Relaxed surfaces of SmReCo (Imma)

Miller indices refer to the conventional cell with roughly a = 5.6 Å, b = 5.1 Å, c = 7.6 Å. A slab's termination, or an adsorbate's site, needn't be the most stable one. Unless it was free, the lattice is the bulk crystal's, which may come from another functional.

A (101) slab (32 Co, 32 Re and 32 Sm atoms), relaxed in r2SCAN:
96
Lattice="9.3838 0 0 0 10.0852 0 0 0 33.5121" pbc="T T F"
Co 1.02 6.292 8.019
Co 5.911 8.846 8.123
Sm 7.495 1.368 8.337
Sm 2.782 3.731 8.322
Sm 7.36 6.133 8.276
Sm 2.756 8.916 8.288
Co 2.785 6.303 9.906
Re 0.409 7.59 9.902
Co 7.514 8.819 9.901
Re 0.429 0.006 10.046
Re 5.079 0.053 10.002
Co 2.758 1.271 9.997
Re 0.431 2.498 10.043
Re 5.116 2.54 10.04
Co 7.448 3.77 10.036
Re 0.393 4.982 9.961
Re 5.104 5.029 10.046
Re 5.075 7.534 9.984
Sm 7.561 6.33 11.648
Sm 7.554 1.241 11.685
Sm 2.865 3.789 11.669
Sm 2.857 8.814 11.667
Co 9.137 3.775 12.243
Co 9.145 8.833 12.22
Co 4.468 1.274 12.275
Co 4.474 6.298 12.261
Sm 1.347 1.257 12.847
Sm 6.046 3.785 12.843
Sm 1.329 6.304 12.798
Sm 6.03 8.823 12.815
Re 3.799 0.008 14.501
Re 8.486 0 14.512
Co 6.135 1.26 14.497
Re 3.791 2.531 14.511
Re 8.487 2.521 14.513
Co 1.459 3.784 14.516
Re 8.49 5.042 14.489
Re 3.796 5.054 14.497
Co 6.139 6.308 14.484
Re 3.787 7.572 14.5
Re 8.489 7.571 14.483
Co 1.459 8.823 14.512
Sm 1.553 1.266 16.193
Sm 6.25 3.786 16.188
Sm 1.546 6.297 16.173
Sm 6.244 8.821 16.176
Co 7.834 6.3 16.75
Co 3.125 8.825 16.738
Co 7.833 1.261 16.772
Co 3.124 3.786 16.761
Sm 4.714 1.264 17.334
Sm 0.028 3.789 17.338
Sm 4.707 6.3 17.323
Sm 0.021 8.819 17.318
Re 2.472 0 18.999
Co 0.115 1.263 18.999
Re 2.468 2.514 19.028
Re 7.171 2.514 19.011
Co 4.819 3.777 19.027
Re 2.467 5.044 19.021
Re 7.161 5.031 19.014
Co 0.115 6.301 18.995
Re 2.47 7.564 18.998
Re 7.166 7.554 19
Co 4.823 8.825 19.014
Re 7.158 10.077 19.01
Sm 4.927 1.262 20.695
Sm 0.245 3.782 20.713
Sm 4.912 6.3 20.668
Sm 0.227 8.829 20.664
Co 6.489 8.811 21.236
Co 1.812 1.252 21.29
Co 6.484 3.787 21.25
Co 1.82 6.311 21.268
Sm 8.101 1.272 21.844
Sm 8.093 6.296 21.841
Sm 3.403 8.844 21.825
Sm 3.397 3.755 21.863
Re 5.883 2.551 23.527
Re 1.181 5.103 23.55
Re 5.854 5.056 23.465
Co 3.51 6.316 23.475
Re 5.842 7.546 23.471
Re 1.143 7.588 23.468
Co 8.2 8.814 23.514
Re 5.879 10.033 23.509
Re 1.145 10.08 23.465
Co 3.444 1.266 23.61
Re 1.165 2.496 23.608
Co 8.173 3.783 23.606
Sm 8.202 1.17 25.223
Sm 3.598 3.952 25.235
Sm 8.176 6.354 25.188
Sm 3.463 8.717 25.173
Co 5.047 1.239 25.389
Co 0.555 3.793 25.492

A (101) slab (16 Co, 16 Re and 16 Sm atoms, net moment 0.7 μB), relaxed in r2SCAN with the first 24 atoms held:
48
Lattice="5.0426 0 0 0 9.3838 0 0 0 32.9305" pbc="T T F"
Co 1.261 9.117 12.238
Co 3.782 4.444 12.259
Sm 3.782 1.325 12.823
Sm 1.261 6.021 12.819
Co 1.261 1.445 14.514
Re 0 3.784 14.502
Re 2.521 3.784 14.502
Co 3.782 6.122 14.49
Re 0 8.475 14.502
Re 2.521 8.475 14.502
Sm 3.782 1.546 16.185
Sm 1.261 6.242 16.182
Co 1.261 3.124 16.745
Co 3.782 7.834 16.767
Sm 1.261 0.028 17.327
Sm 3.782 4.715 17.33
Co 3.782 0.128 18.998
Re 0 2.482 19.01
Re 2.521 2.482 19.01
Co 1.261 4.836 19.022
Re 0 7.174 19.01
Re 2.521 7.174 19.01
Sm 1.261 0.249 20.69
Sm 3.782 4.936 20.693
Co 3.782 1.073 8.067
Co 1.261 5.881 8.125
Sm 3.782 7.455 8.245
Sm 1.261 2.785 8.255
Co 3.782 2.779 9.944
Re 0.027 0.406 9.984
Re 2.494 0.406 9.984
Re 2.544 5.078 10.025
Re 5.02 5.078 10.025
Co 1.261 7.482 9.952
Sm 1.261 2.832 11.672
Sm 3.782 7.537 11.671
Co 3.782 1.833 21.269
Co 1.261 6.502 21.25
Sm 1.261 3.419 21.841
Sm 3.782 8.115 21.846
Re 0.006 1.187 23.503
Re 2.515 1.187 23.503
Co 3.782 3.534 23.525
Re 2.527 5.884 23.498
Re 5.037 5.884 23.498
Co 1.261 8.222 23.546
Sm 1.261 3.543 25.158
Sm 3.782 8.231 25.161

A (011) slab (24 Co, 24 Re and 24 Sm atoms, net moment 3.8 μB), relaxed in r2SCAN:
72
Lattice="10.6528 0 0 4.6802 9.5697 0 0 0 28.0139" pbc="T T F"
Sm 10.609 3.297 8.072
Sm 7.598 8.066 8.094
Sm 5.445 3.419 8.199
Sm 13.131 8.174 8.199
Re 2.703 1.711 8.549
Re 10.391 6.461 8.549
Re 0.912 0.559 9.557
Re 8.569 5.359 9.557
Co 4.438 0.768 9.652
Co 2.649 3.662 9.685
Co 12.12 5.556 9.685
Co 10.307 8.434 9.652
Re 6.841 0.945 9.814
Co 9.257 0.938 9.818
Co 7.896 3.119 9.818
Re 3.864 5.736 9.868
Co 6.267 5.724 9.855
Co 4.909 7.9 9.855
Sm 10.666 3.332 11.286
Sm 7.657 8.103 11.297
Sm 5.352 3.34 11.41
Sm 13.018 8.125 11.41
Re 5.648 0.201 11.919
Re 0.223 0.143 11.981
Re 7.893 4.923 11.981
Re 2.654 4.981 11.982
Sm 2.768 1.728 12.078
Sm 10.435 6.512 12.078
Sm 8.178 1.78 12.518
Sm 5.173 6.553 12.633
Re 9.088 8.997 13.877
Co 5.543 1.817 13.977
Co 10.907 1.786 13.997
Co 4.055 4.166 13.996
Co 9.383 4.228 13.997
Re 12.025 4.181 13.952
Co 7.923 6.564 13.982
Co 13.19 6.597 13.996
Co 6.391 9.018 13.982
Co 11.734 8.966 13.977
Re 6.718 4.19 14.059
Re 14.382 8.979 14.059
Sm 2.925 1.831 15.436
Sm 10.597 6.608 15.436
Sm 8.311 1.863 15.679
Re 7.877 8.24 15.894
Re 10.838 3.44 16
Sm 5.397 6.693 15.987
Re 5.491 3.402 16.073
Re 13.135 8.223 16.073
Sm 5.696 0.231 16.591
Sm 2.756 5.044 16.591
Sm 0.434 0.277 16.746
Sm 8.106 5.053 16.746
Re 4.355 2.725 18.15
Re 12.028 7.5 18.15
Co 1.67 2.837 18.236
Co 10.949 5.038 18.236
Co 3.008 0.812 18.275
Re 9.814 2.801 18.308
Co 9.717 7.131 18.275
Co 8.326 0.29 18.375
Co 6.905 2.567 18.375
Co 5.627 4.652 18.375
Co 14.317 7.796 18.375
Re 7.54 8.03 18.354
Re 5.591 6.814 19.081
Sm 5.527 0.125 19.82
Sm 3.052 5.229 19.822
Sm 0.433 0.292 19.972
Re 8.445 1.946 20.03
Sm 8.119 5.045 19.972

A (301) slab (24 Co, 24 Re and 24 Sm atoms), relaxed in r2SCAN:
72
Lattice="5.0426 0 0 0 23.1947 0 0 0 26.3744" pbc="T T F"
Co 1.261 17.972 7.712
Sm 3.782 10.801 8.013
Sm 1.261 22.341 8.098
Re 2.525 8.164 8.781
Re 5.039 8.164 8.781
Re 2.547 19.685 8.825
Re 5.017 19.685 8.825
Co 3.782 13.638 8.928
Co 1.261 2.104 9.051
Sm 1.261 5.494 9.087
Sm 3.782 16.988 9.177
Sm 3.782 3.304 9.632
Co 1.261 10.171 9.638
Sm 1.261 14.945 9.608
Co 3.782 21.718 9.682
Co 3.782 6.568 10.368
Re 2.536 0.59 10.546
Re 5.028 0.59 10.546
Re 0.019 12.264 10.482
Re 2.502 12.264 10.482
Co 1.261 18.113 10.456
Sm 3.782 9.602 11.226
Co 1.261 2.914 11.272
Co 3.782 14.485 11.303
Sm 1.261 21.137 11.317
Sm 1.261 7.787 11.605
Sm 3.782 19.324 11.711
Re 2.526 5.03 12.068
Re 5.038 5.03 12.068
Re 0.002 16.591 12.167
Re 2.519 16.591 12.167
Co 1.261 10.813 12.346
Co 3.782 22.37 12.452
Sm 3.782 2.307 12.875
Sm 1.261 13.895 12.889
Co 3.782 7.189 13.119
Co 1.261 18.75 13.252
Sm 1.261 0.436 13.496
Sm 3.782 12.044 13.483
Co 1.261 3.569 13.919
Co 3.782 15.126 14.025
Re 2.523 9.347 14.204
Re 5.041 9.347 14.204
Re 0.004 20.908 14.304
Re 2.517 20.908 14.304
Sm 1.261 6.614 14.66
Sm 3.782 18.151 14.767
Sm 3.782 4.801 15.055
Co 1.261 11.454 15.069
Sm 1.261 16.336 15.146
Co 3.782 23.025 15.099
Re 0.014 2.154 15.826
Re 2.507 2.154 15.826
Co 3.782 7.826 15.916
Re 2.541 13.673 15.889
Re 5.023 13.673 15.889
Co 1.261 19.371 16.003
Co 1.261 4.221 16.69
Co 3.782 15.767 16.734
Sm 1.261 22.635 16.739
Sm 3.782 10.993 16.764
Sm 1.261 8.951 17.194
Co 3.782 0.64 17.32
Sm 3.782 20.446 17.284
Co 1.261 12.302 17.445
Re 0.026 6.254 17.546
Re 2.496 6.254 17.546
Re 0.003 17.775 17.59
Re 2.518 17.775 17.59
Sm 3.782 3.598 18.273
Sm 1.261 15.137 18.359
Co 3.782 7.968 18.659

A (103) slab (24 Co, 24 Re and 24 Sm atoms), relaxed in r2SCAN:
72
Lattice="5.0426 0 0 0 18.5083 0 0 0 29.1596" pbc="T T F"
Co 1.261 11.58 7.861
Sm 1.261 7.138 8.411
Sm 3.782 16.374 8.453
Sm 1.261 3.54 8.812
Sm 3.782 12.822 8.898
Co 3.782 5.325 8.998
Re 2.538 9.87 9.049
Re 5.026 9.87 9.049
Co 1.261 14.496 9.009
Re 2.53 0.623 9.061
Re 5.034 0.623 9.061
Co 3.782 7.796 9.983
Co 1.261 17.087 10.011
Sm 3.782 2.816 10.876
Sm 1.261 12.079 10.906
Re 0.02 5.763 11.061
Re 2.501 5.763 11.061
Re 2.536 15.04 11.077
Re 5.028 15.04 11.077
Co 1.261 1.158 11.198
Co 3.782 10.446 11.212
Sm 1.261 8.705 11.479
Sm 3.782 17.983 11.493
Co 1.261 3.727 12.234
Co 3.782 12.985 12.237
Sm 3.782 7.942 13.161
Sm 1.261 17.201 13.177
Co 1.261 6.245 13.359
Co 3.782 15.537 13.386
Re 2.522 1.681 13.47
Re 5.042 1.681 13.47
Re 0.001 10.935 13.468
Re 2.521 10.935 13.468
Sm 3.782 4.624 13.687
Sm 1.261 13.884 13.692
Co 1.261 8.875 14.584
Co 3.782 18.105 14.576
Sm 1.261 3.847 15.472
Sm 3.782 13.096 15.467
Re 0.001 6.79 15.69
Re 2.521 6.79 15.69
Re 2.522 16.045 15.691
Re 5.042 16.045 15.691
Co 3.782 2.226 15.8
Co 1.261 11.443 15.773
Sm 1.261 0.529 15.998
Sm 3.782 9.779 15.983
Co 3.782 4.744 16.925
Co 1.261 13.995 16.923
Sm 1.261 8.997 17.667
Sm 3.782 18.275 17.68
Co 1.261 16.534 17.947
Co 3.782 7.313 17.962
Re 2.541 2.708 18.098
Re 5.023 2.708 18.098
Re 0.015 11.94 18.082
Re 2.506 11.94 18.082
Sm 1.261 5.655 18.283
Sm 3.782 14.9 18.254
Co 3.782 9.893 19.148
Co 1.261 0.675 19.177
Re 0.009 7.849 20.099
Re 2.512 7.849 20.099
Re 0.017 17.11 20.111
Re 2.505 17.11 20.111
Co 1.261 3.146 20.162
Co 3.782 12.484 20.151
Sm 3.782 4.931 20.347
Sm 1.261 14.157 20.262
Sm 3.782 1.334 20.748
Sm 1.261 10.605 20.706
Co 3.782 15.399 21.299
